Relaxed structures: I4122 CdAs2(100) on F-43m InP(111)B

3 cells of CdAs2(100) on 8 of InP(111)B, with [010] along [10-1]; the film is strained by +4.1% and +2.2% in the plane and −4.1% along its normal. The learned potential PET-MAD placed the film on the substrate, for up to three pairs of terminations. DFT then relaxed up to 6 Å on each side of the interface, with the rest of the substrate held and the rest of the film rigid, and the same atoms of each slab alone.

The interface (72 As, 36 Cd, 56 In and 56 P atoms), relaxed in r2SCAN+rVV10:
220
Lattice="8.3241 0 0 0 14.4177 0 0 0 60.48" pbc="T T F"
In 4.173 2.575 7.564
In 2.248 5.921 7.562
In 6.102 5.916 7.563
In 0.011 9.783 7.564
In 1.94 13.124 7.563
In 6.41 13.13 7.562
P 0.015 0.289 7.68
P 1.844 3.461 7.676
P 6.506 3.456 7.679
P 0.013 7.205 7.748
P 4.177 7.498 7.68
P 2.344 10.665 7.679
P 6.006 10.67 7.676
P 4.175 14.414 7.748
In 0.009 0.018 10.267
In 2.071 3.595 10.265
In 6.266 3.595 10.267
In 4.171 7.227 10.267
In 2.104 10.803 10.267
In 6.234 10.804 10.265
In 4.172 -0.001 10.358
In 0.01 7.208 10.358
P 4.169 4.805 11.137
P 0.007 12.014 11.137
P 2.083 1.206 11.156
P 6.259 1.204 11.156
P 0.007 4.796 11.156
P 2.097 8.413 11.156
P 6.245 8.415 11.156
P 4.169 12.005 11.156
In 2.081 1.202 13.696
In 6.243 1.202 13.696
In 0 4.806 13.696
In 4.162 4.806 13.696
In 2.081 8.41 13.696
In 6.243 8.41 13.696
In 0 12.015 13.696
In 4.162 12.015 13.696
P 0 2.403 14.546
P 4.162 2.403 14.546
P 2.081 6.007 14.546
P 6.243 6.007 14.546
P 0 9.612 14.546
P 4.162 9.612 14.546
P 2.081 13.216 14.546
P 6.243 13.216 14.546
In 0 2.403 17.094
In 4.162 2.403 17.094
In 2.081 6.007 17.094
In 6.243 6.007 17.094
In 0 9.612 17.094
In 4.162 9.612 17.094
In 2.081 13.216 17.094
In 6.243 13.216 17.094
P 0 0 17.944
P 4.162 0 17.944
P 2.081 3.604 17.944
P 6.243 3.604 17.944
P 0 7.209 17.944
P 4.162 7.209 17.944
P 2.081 10.813 17.944
P 6.243 10.813 17.944
In 0 0 20.492
In 4.162 0 20.492
In 2.081 3.604 20.492
In 6.243 3.604 20.492
In 0 7.209 20.492
In 4.162 7.209 20.492
In 2.081 10.813 20.492
In 6.243 10.813 20.492
P 2.081 1.202 21.342
P 6.243 1.202 21.342
P 0 4.806 21.342
P 4.162 4.806 21.342
P 2.081 8.41 21.342
P 6.243 8.41 21.342
P 0 12.015 21.342
P 4.162 12.015 21.342
In 2.081 1.202 23.891
In 6.243 1.202 23.891
In 0 4.806 23.891
In 4.162 4.806 23.891
In 2.081 8.41 23.891
In 6.243 8.41 23.891
In 0 12.015 23.891
In 4.162 12.015 23.891
P 0.002 2.403 24.732
P 4.165 2.406 24.678
P 0.015 9.599 24.664
P 4.165 9.604 24.691
P 2.095 6.037 24.756
P 2.078 13.216 24.797
P 6.239 13.229 24.76
P 6.251 6.004 24.862
In 4.165 2.439 27.2
In 0.137 9.407 27.174
In 4.212 9.624 27.209
In 0.078 2.417 27.279
In 2.025 6.143 27.32
In 6.207 13.385 27.324
In 2.143 13.284 27.384
In 6.495 6.054 27.485
P 6.422 10.833 27.762
P 2.135 3.728 28.013
P 2.102 10.791 28.059
P 0.016 0.038 28.238
P 6.272 3.546 28.173
P 4.296 7.233 28.223
P 4.144 0.136 28.279
P 0.12 7.289 28.539
In 6.196 10.43 30.167
As 5.842 2.697 30.329
Cd 2.463 10.094 30.396
Cd 2.135 3.977 30.491
As 4.01 7.807 30.481
In 7.822 0.86 30.625
Cd 3.79 0.821 30.824
As 4.698 12.418 30.895
As 1.626 1.845 31.833
As 6.086 8.379 31.786
As 6.778 4.125 32.034
As 3.081 6.083 31.959
As 6.517 13.377 32.234
As 3.379 11.222 32.529
As 4.818 4.931 33.294
As 4.94 0.428 33.392
As 4.908 9.616 33.596
Cd 6.971 2.123 33.914
Cd 2.656 3.176 33.963
Cd 2.761 7.931 34.017
Cd 7.017 11.493 34.091
Cd 6.697 6.633 34.3
As 0.724 9.758 34.446
Cd 3.012 13.194 34.355
As 0.662 0.196 34.474
As 0.662 5.053 34.478
As 2.158 1.413 35.998
As 7.531 3.781 35.995
As 2.158 6.219 35.998
As 7.531 8.587 35.995
As 2.158 11.024 35.998
As 7.531 13.393 35.995
As 0.68 2.597 37.535
As 0.68 7.403 37.535
As 0.68 12.209 37.535
Cd 6.923 0.824 37.898
Cd 2.768 4.368 37.897
Cd 6.923 5.63 37.898
Cd 2.768 9.174 37.897
Cd 6.923 10.435 37.898
Cd 2.768 13.98 37.897
As 4.845 2.596 38.301
As 4.845 7.402 38.301
As 4.845 12.208 38.301
As 3.369 1.379 39.827
As 6.32 3.816 39.831
As 3.369 6.184 39.827
As 6.32 8.621 39.831
As 3.369 10.99 39.827
As 6.32 13.427 39.831
As 4.842 0.194 41.368
As 4.842 5 41.368
As 4.842 9.806 41.368
Cd 6.93 1.965 41.73
Cd 2.761 3.227 41.731
Cd 6.93 6.771 41.73
Cd 2.761 8.033 41.731
Cd 6.93 11.577 41.73
Cd 2.761 12.838 41.731
As 0.683 0.193 42.134
As 0.683 4.999 42.134
As 0.683 9.805 42.134
As 2.158 1.413 43.664
As 7.531 3.781 43.66
As 2.158 6.219 43.664
As 7.531 8.587 43.66
As 2.158 11.024 43.664
As 7.531 13.393 43.66
As 0.68 2.597 45.201
As 0.68 7.403 45.201
As 0.68 12.209 45.201
Cd 6.923 0.824 45.564
Cd 2.768 4.368 45.563
Cd 6.923 5.63 45.564
Cd 2.768 9.174 45.563
Cd 6.923 10.435 45.564
Cd 2.768 13.98 45.563
As 4.845 2.596 45.967
As 4.845 7.402 45.967
As 4.845 12.208 45.967
As 3.369 1.379 47.493
As 6.32 3.816 47.497
As 3.369 6.184 47.493
As 6.32 8.621 47.497
As 3.369 10.99 47.493
As 6.32 13.427 47.497
As 4.844 0.192 49.022
As 4.844 4.997 49.022
As 4.844 9.803 49.022
Cd 7.003 1.889 49.258
Cd 7.003 6.695 49.258
Cd 7.003 11.501 49.258
Cd 2.798 3.2 49.495
Cd 2.798 8.005 49.495
Cd 2.798 12.811 49.495
As 0.771 0.267 49.853
As 0.771 5.073 49.853
As 0.771 9.879 49.853
As 7.566 3.732 51.259
As 7.566 8.538 51.259
As 7.566 13.344 51.259
As 2.258 1.44 51.429
As 2.258 6.246 51.429
As 2.258 11.052 51.429
Cd 7.486 0.909 52.894
As 0.863 2.824 52.875
Cd 7.486 5.715 52.894
As 0.863 7.63 52.875
Cd 7.486 10.521 52.894
As 0.863 12.436 52.875

The strained slab of I4122 CdAs2(100) alone (72 As and 36 Cd atoms), relaxed in r2SCAN+rVV10:
108
Lattice="8.3241 0 0 0 14.4177 0 0 0 35.84" pbc="T T F"
As 5.306 2.471 6.806
Cd 3.682 4.433 6.778
As 5.307 7.277 6.806
Cd 3.682 9.239 6.778
As 5.306 12.083 6.804
Cd 3.682 14.045 6.777
As 6.687 3.909 8.239
As 6.688 8.715 8.239
As 6.685 13.52 8.239
As 3.656 1.592 8.422
As 3.656 6.398 8.422
As 3.657 11.204 8.422
As 5.18 0.242 9.851
As 5.18 5.048 9.851
As 5.18 9.853 9.851
Cd 7.234 2.114 10.13
Cd 7.234 6.92 10.13
Cd 7.234 11.726 10.13
Cd 3.102 3.447 10.442
Cd 3.102 8.254 10.442
Cd 3.102 13.059 10.442
As 0.929 0.32 10.652
As 0.929 5.126 10.652
As 0.929 9.932 10.652
As 2.403 1.538 12.187
As 7.777 3.907 12.183
As 2.403 6.344 12.187
As 7.777 8.713 12.183
As 2.403 11.15 12.187
As 7.777 13.519 12.183
As 0.925 2.722 13.724
As 0.925 7.528 13.724
As 0.925 12.334 13.724
Cd 7.168 0.949 14.087
Cd 3.013 4.494 14.086
Cd 7.168 5.755 14.087
Cd 3.013 9.3 14.086
Cd 7.168 10.561 14.087
Cd 3.013 14.105 14.086
As 5.09 2.722 14.49
As 5.09 7.528 14.49
As 5.09 12.334 14.49
As 3.614 1.504 16.016
As 6.565 3.941 16.02
As 3.614 6.31 16.016
As 6.565 8.747 16.02
As 3.614 11.116 16.016
As 6.565 13.553 16.02
As 5.087 0.32 17.557
As 5.087 5.125 17.557
As 5.087 9.931 17.557
Cd 7.176 2.091 17.919
Cd 3.006 3.352 17.92
Cd 7.176 6.897 17.919
Cd 3.006 8.158 17.92
Cd 7.176 11.703 17.919
Cd 3.006 12.964 17.92
As 0.928 0.319 18.323
As 0.928 5.125 18.323
As 0.928 9.931 18.323
As 7.777 3.907 19.849
As 7.777 8.713 19.849
As 7.777 13.519 19.849
As 2.403 1.538 19.853
As 2.403 6.344 19.853
As 2.403 11.15 19.853
As 0.925 2.722 21.39
As 0.925 7.528 21.39
As 0.925 12.334 21.39
Cd 7.168 0.949 21.753
Cd 3.013 4.494 21.752
Cd 7.168 5.755 21.753
Cd 3.013 9.3 21.752
Cd 7.168 10.561 21.753
Cd 3.013 14.105 21.752
As 5.09 2.722 22.155
As 5.09 7.528 22.155
As 5.09 12.334 22.155
As 3.614 1.504 23.682
As 6.565 3.941 23.685
As 3.614 6.31 23.682
As 6.565 8.747 23.685
As 3.614 11.116 23.682
As 6.565 13.553 23.685
As 5.09 0.317 25.21
As 5.09 5.123 25.21
As 5.09 9.929 25.21
Cd 7.248 2.014 25.447
Cd 7.248 6.82 25.447
Cd 7.248 11.626 25.447
Cd 3.043 3.325 25.684
Cd 3.043 8.131 25.684
Cd 3.043 12.937 25.684
As 1.016 0.393 26.042
As 1.016 5.199 26.042
As 1.016 10.005 26.042
As 7.811 3.858 27.447
As 7.811 8.664 27.447
As 7.811 13.47 27.447
As 2.503 1.565 27.618
As 2.503 6.371 27.618
As 2.503 11.177 27.618
Cd 7.731 1.034 29.083
As 1.108 2.95 29.064
Cd 7.731 5.84 29.083
As 1.108 7.756 29.064
Cd 7.731 10.646 29.083
As 1.108 12.562 29.064

The interface (72 As, 36 Cd, 56 In and 56 P atoms), relaxed in r2SCAN+rVV10:
220
Lattice="8.3241 0 0 0 14.4177 0 0 0 60.48" pbc="T T F"
P 6.245 6.01 6.933
P 2.083 13.219 6.933
In 6.247 3.839 8.502
In 4.372 7.098 8.508
In 8.122 7.091 8.509
In 2.085 11.048 8.502
In 0.21 14.307 8.508
In 3.959 14.3 8.509
P 6.247 1.202 9.091
P 2.085 8.411 9.091
In 2.088 3.614 9.393
In 6.25 10.823 9.393
P 2.087 1.191 9.682
P 4.189 4.822 9.683
P 8.31 4.817 9.682
P 6.249 8.4 9.682
P 0.026 12.03 9.683
P 4.149 12.025 9.682
In 6.242 1.203 11.871
In 2.08 8.412 11.871
In 2.081 1.203 12.208
In 0.002 4.806 12.207
In 4.161 4.806 12.209
In 6.243 8.412 12.208
In 4.164 12.015 12.207
In 8.323 12.015 12.209
P 0 2.403 12.968
P 4.162 2.403 12.968
P 2.081 6.007 12.968
P 6.243 6.007 12.968
P 0 9.612 12.968
P 4.162 9.612 12.968
P 2.081 13.216 12.968
P 6.243 13.216 12.968
In 0 2.403 15.516
In 4.162 2.403 15.516
In 2.081 6.007 15.516
In 6.243 6.007 15.516
In 0 9.612 15.516
In 4.162 9.612 15.516
In 2.081 13.216 15.516
In 6.243 13.216 15.516
P 0 0 16.366
P 4.162 0 16.366
P 2.081 3.604 16.366
P 6.243 3.604 16.366
P 0 7.209 16.366
P 4.162 7.209 16.366
P 2.081 10.813 16.366
P 6.243 10.813 16.366
In 0 0 18.915
In 4.162 0 18.915
In 2.081 3.604 18.915
In 6.243 3.604 18.915
In 0 7.209 18.915
In 4.162 7.209 18.915
In 2.081 10.813 18.915
In 6.243 10.813 18.915
P 2.081 1.202 19.764
P 6.243 1.202 19.764
P 0 4.806 19.764
P 4.162 4.806 19.764
P 2.081 8.41 19.764
P 6.243 8.41 19.764
P 0 12.015 19.764
P 4.162 12.015 19.764
In 2.081 1.202 22.313
In 6.243 1.202 22.313
In 0 4.806 22.313
In 4.162 4.806 22.313
In 2.081 8.41 22.313
In 6.243 8.41 22.313
In 0 12.015 22.313
In 4.162 12.015 22.313
P 0 2.403 23.163
P 4.162 2.403 23.163
P 2.081 6.007 23.163
P 6.243 6.007 23.163
P 0 9.612 23.163
P 4.162 9.612 23.163
P 2.081 13.216 23.163
P 6.243 13.216 23.163
In -0.001 2.399 25.737
In 4.224 2.359 25.736
In 6.226 5.927 25.677
In 2.076 6.024 25.703
In 0.014 9.655 25.738
In 4.116 9.668 25.714
In 2.134 13.198 25.743
In 6.261 13.249 25.677
P 2.134 3.61 26.44
P 4.191 7.221 26.444
P 8.265 7.19 26.471
P 6.216 10.853 26.469
P 0.038 14.396 26.581
P 4.218 14.397 26.627
P 6.255 3.595 26.736
P 2.066 10.828 26.769
In 5.767 11.239 28.944
In 1.915 3.593 28.951
In 4.238 7.229 28.955
In 7.875 7.44 28.953
In 0.058 14.363 29.145
In 4.51 14.019 29.221
In 6.297 3.722 29.355
In 1.787 10.87 29.421
P 1.958 8.284 29.524
P 2.339 1.077 29.669
P 5.983 8.812 29.929
P 4.074 4.914 30.064
P 7.914 11.969 30.145
P 6.401 1.213 30.159
Cd 0.148 4.955 30.609
As 3.096 12.397 31.254
As 1.747 6.964 31.393
As 3.029 2.223 31.564
Cd 7.231 10.022 31.865
As 3.897 5.974 32.195
Cd 7.387 0.257 32.311
As 1.079 3.232 32.669
As 4.324 10.814 32.661
As 1.22 13.089 32.869
As 0.861 8.434 33.046
As 4.198 0.809 33.098
As 2.638 4.674 33.945
As 2.718 9.625 34.153
Cd 4.741 2.933 34.584
As 2.563 14.215 34.626
Cd 0.558 11.311 34.72
Cd 4.69 12.489 34.692
Cd 0.64 1.662 34.83
Cd 0.581 6.385 34.765
Cd 4.566 7.853 34.929
As 6.774 4.699 35.117
As 6.785 9.524 35.141
As 6.758 14.286 35.159
As 5.302 1.121 36.665
As 8.253 3.49 36.669
As 5.302 5.927 36.665
As 8.253 8.296 36.669
As 5.302 10.733 36.665
As 8.253 13.102 36.669
As 6.775 2.306 38.206
As 6.775 7.112 38.206
As 6.775 11.918 38.206
Cd 0.539 0.535 38.568
Cd 4.694 4.079 38.569
Cd 0.539 5.341 38.568
Cd 4.694 8.885 38.569
Cd 0.539 10.147 38.568
Cd 4.694 13.691 38.569
As 2.616 2.307 38.972
As 2.616 7.113 38.972
As 2.616 11.919 38.972
As 4.091 1.087 40.502
As 1.14 3.525 40.498
As 4.091 5.893 40.502
As 1.14 8.33 40.498
As 4.091 10.699 40.502
As 1.14 13.136 40.498
As 2.613 4.709 42.039
As 2.613 9.515 42.039
As 2.613 14.321 42.039
Cd 0.532 1.676 42.401
Cd 4.701 2.938 42.401
Cd 0.532 6.482 42.401
Cd 4.701 7.744 42.401
Cd 0.532 11.288 42.401
Cd 4.701 12.55 42.401
As 6.778 4.71 42.805
As 6.778 9.516 42.805
As 6.778 14.322 42.805
As 5.302 1.121 44.331
As 8.253 3.49 44.334
As 5.302 5.927 44.331
As 8.253 8.296 44.334
As 5.302 10.733 44.331
As 8.253 13.102 44.334
As 6.775 2.306 45.871
As 6.775 7.112 45.871
As 6.775 11.918 45.871
Cd 0.539 0.535 46.233
Cd 4.694 4.079 46.234
Cd 0.539 5.341 46.233
Cd 4.694 8.885 46.234
Cd 0.539 10.147 46.233
Cd 4.694 13.691 46.234
As 2.616 2.307 46.637
As 2.616 7.113 46.637
As 2.616 11.919 46.637
As 4.091 1.087 48.167
As 1.14 3.525 48.163
As 4.091 5.893 48.167
As 1.14 8.33 48.163
As 4.091 10.699 48.167
As 1.14 13.136 48.163
As 2.615 4.711 49.692
As 2.615 9.517 49.692
As 2.615 14.323 49.692
Cd 4.774 3.014 49.929
Cd 4.774 7.82 49.929
Cd 4.774 12.626 49.929
Cd 0.569 1.703 50.166
Cd 0.569 6.509 50.166
Cd 0.569 11.315 50.166
As 6.866 4.636 50.524
As 6.866 9.441 50.524
As 6.866 14.247 50.524
As 5.337 1.171 51.929
As 5.337 5.976 51.929
As 5.337 10.782 51.929
As 0.029 3.463 52.1
As 0.029 8.269 52.1
As 0.029 13.075 52.1
As 6.958 2.079 53.546
As 6.958 6.885 53.546
As 6.958 11.691 53.546
Cd 5.257 3.994 53.565
Cd 5.257 8.8 53.565
Cd 5.257 13.606 53.565
